Relaxed structures: CdS0.8125Se0.1875/MgSe0.9375Te0.0625 on Hg0.6875Zn0.3125Se(001)

Each layer is strained to the substrate's lattice, and an alloy is one quasirandom cell.

Bulk CdS0.8125Se0.1875, strained in its (001) plane (CdS0.8125Se0.1875), relaxed in r2SCAN+rVV10:
{"group": "Pmm2", "cell": {"a": 8.487, "b": 8.487, "c": 11.526}, "sites": [["Cd", "2e", 0.2419, 0, 0.8091], ["Cd", "2e", 0.2491, 0, 0.3141], ["Cd", "2f", 0.2425, 0.5, 0.3094], ["Cd", "2f", 0.2426, 0.5, 0.8078], ["Cd", "2g", 0, 0.2495, 0.0612], ["Cd", "2g", 0, 0.2495, 0.5596], ["Cd", "2h", 0.5, 0.243, 0.5668], ["Cd", "2h", 0.5, 0.2501, 0.072], ["S", "1a", 0, 0, 0.4373], ["S", "1a", 0, 0, 0.9383], ["S", "1b", 0, 0.5, 0.4381], ["S", "1b", 0, 0.5, 0.938], ["S", "1c", 0.5, 0, 0.4371], ["S", "4i", 0.2458, 0.2484, 0.1892], ["S", "4i", 0.2465, 0.249, 0.6858], ["Se", "1c", 0.5, 0, 0.9369], ["Se", "1d", 0.5, 0.5, 0.4377], ["Se", "1d", 0.5, 0.5, 0.9367]]}

Bulk MgSe0.9375Te0.0625, strained in its (001) plane (16 Mg, 15 Se and 1 Te atoms), relaxed in r2SCAN+rVV10:
32
Lattice="8.4867 0 0 0 8.4867 0 0 0 11.8193" pbc="T T T"
Mg 0 0.011 0.751
Mg 4.243 0.114 0.826
Mg 4.243 4.129 0.827
Mg 0 4.234 0.751
Se 2.103 0.022 2.252
Se 6.383 0.022 2.252
Se 2.103 4.221 2.252
Se 6.383 4.221 2.252
Mg 2.119 2.122 3.738
Mg 6.367 2.122 3.738
Mg 2.124 6.365 3.69
Mg 6.362 6.365 3.69
Se 0 2.121 5.171
Se 4.243 2.122 5.195
Se 0 6.365 5.158
Se 4.243 6.366 5.172
Mg 0 0.007 6.61
Mg 0 4.237 6.61
Mg 4.243 4.252 6.657
Mg 4.243 8.48 6.658
Se 2.1 0.023 8.089
Se 6.387 0.023 8.089
Se 2.1 4.219 8.088
Se 6.387 4.219 8.089
Mg 2.008 6.365 9.498
Mg 6.48 6.365 9.497
Mg 2.116 2.122 9.597
Mg 6.371 2.122 9.598
Se 0.001 2.122 11.081
Se 4.244 2.121 11.06
Se 0.001 6.365 11.097
Te 4.244 6.364 11.073

A superlattice of the two layers (24 Cd, 24 Mg, 20 S, 27 Se and 1 Te atoms), relaxed in r2SCAN:
96
Lattice="8.4867 0 0 0 8.4867 0 0 0 35.0269" pbc="T T T"
Cd 0 4.246 0.692
Cd 4.243 4.248 0.713
Cd 0 8.484 0.692
Cd 4.243 8.482 0.713
S 2.116 0.012 2.133
S 6.371 0.011 2.133
S 2.116 4.232 2.133
S 6.371 4.232 2.133
Cd 2.074 6.365 3.537
Cd 6.413 6.365 3.537
Cd 2.128 2.122 3.587
Cd 6.358 2.122 3.587
S 0 2.122 5.004
S 4.243 2.122 5.03
S 0 6.365 5.015
Se 4.243 6.365 5.042
Cd 0 0.005 6.433
Cd 0 4.239 6.433
Cd 4.243 0.059 6.536
Cd 4.243 4.184 6.536
S 2.087 0.009 7.908
S 6.399 0.009 7.908
S 2.087 4.234 7.908
S 6.399 4.234 7.908
Cd 2.055 2.122 9.344
Cd 6.432 2.122 9.344
Cd 2.061 6.365 9.327
Cd 6.425 6.365 9.327
S 0 2.122 10.841
Se 4.243 2.122 10.831
S 0 6.365 10.836
Se 4.243 6.365 10.828
Cd 0 0.003 12.269
Cd 0 4.24 12.269
Cd 4.243 4.245 12.402
Cd 4.243 8.485 12.402
S 2.081 0.012 13.762
S 6.405 0.011 13.762
S 2.081 4.232 13.762
S 6.405 4.232 13.762
Cd 2.098 2.122 15.212
Cd 6.389 2.122 15.212
Cd 2.056 6.365 15.173
Cd 6.431 6.365 15.173
S 4.243 2.122 16.634
S 0 2.122 16.686
S 0 6.365 16.692
Se 4.243 6.365 16.655
Mg 0 0.002 17.961
Mg 4.243 0.07 17.994
Mg 0 4.241 17.961
Mg 4.243 4.173 17.994
Se 2.116 0.008 19.429
Se 6.37 0.008 19.429
Se 2.116 4.236 19.429
Se 6.37 4.236 19.429
Mg 2.124 2.122 20.893
Mg 6.362 2.122 20.893
Mg 2.129 6.365 20.881
Mg 6.358 6.365 20.881
Se 0 2.122 22.328
Se 0 6.365 22.343
Se 4.243 2.122 22.358
Se 4.243 6.365 22.36
Mg 0 0.015 23.786
Mg 4.243 0 23.827
Mg 0 4.228 23.786
Mg 4.243 4.244 23.827
Se 2.101 0.026 25.267
Se 6.385 0.026 25.267
Se 2.101 4.218 25.267
Se 6.385 4.218 25.266
Mg 2.009 6.365 26.679
Mg 6.478 6.365 26.679
Mg 2.113 2.122 26.78
Mg 6.374 2.122 26.78
Se 4.243 2.122 28.247
Se 0 2.122 28.259
Se 0 6.365 28.27
Te 4.243 6.365 28.257
Mg 0 0.008 29.739
Mg 0 4.236 29.739
Mg 4.243 0.111 29.838
Mg 4.243 4.132 29.838
Se 2.096 0.019 31.249
Se 6.39 0.019 31.249
Se 2.096 4.224 31.249
Se 6.39 4.224 31.249
Mg 2.113 2.122 32.727
Mg 6.374 2.122 32.727
Mg 2.128 6.365 32.691
Mg 6.358 6.365 32.691
Se 0 6.365 34.135
Se 4.243 6.365 34.144
Se 0 2.122 34.16
Se 4.243 2.122 34.152
